Relaxed surfaces of GeTe (Fm-3m)

Miller indices refer to the conventional cell with roughly a = 5.9 Å. A slab's termination, or an adsorbate's site, needn't be the most stable one. Unless it was free, the lattice is the bulk crystal's, which may come from another functional.

A (311) slab (18 Ge and 18 Te atoms), relaxed in r2SCAN with the first 18 atoms held:
36
Lattice="4.2227 0 0 0 14.0051 0 0 0 30.465" pbc="T T F"
Te 0 2.546 11.631
Te 2.111 9.549 11.631
Ge 2.111 4.456 12.532
Ge 0 11.459 12.532
Te 0 6.366 13.432
Te 2.111 13.368 13.432
Ge 0 1.273 14.332
Ge 2.111 8.276 14.332
Te 2.111 3.183 15.233
Te 0 10.185 15.233
Ge 0 5.093 16.133
Ge 2.111 12.095 16.133
Te 0 0 17.033
Te 2.111 7.003 17.033
Ge 2.111 1.91 17.933
Ge 0 8.912 17.933
Te 0 3.82 18.834
Te 2.111 10.822 18.834
Ge 0 0.052 7.415
Te 2.111 1.783 7.963
Te 0 8.764 8.073
Ge 2.111 10.375 8.908
Ge 0 3.882 9.257
Te 2.111 5.69 9.847
Te 0 12.739 9.839
Ge 2.111 0.501 10.637
Ge 0 7.689 10.631
Ge 2.111 5.865 19.828
Ge 0 12.682 19.834
Te 2.111 0.676 20.618
Te 0 7.632 20.626
Ge 0 2.484 21.208
Ge 2.111 9.996 21.557
Te 0 11.607 22.392
Te 2.111 4.583 22.502
Ge 0 6.314 23.05
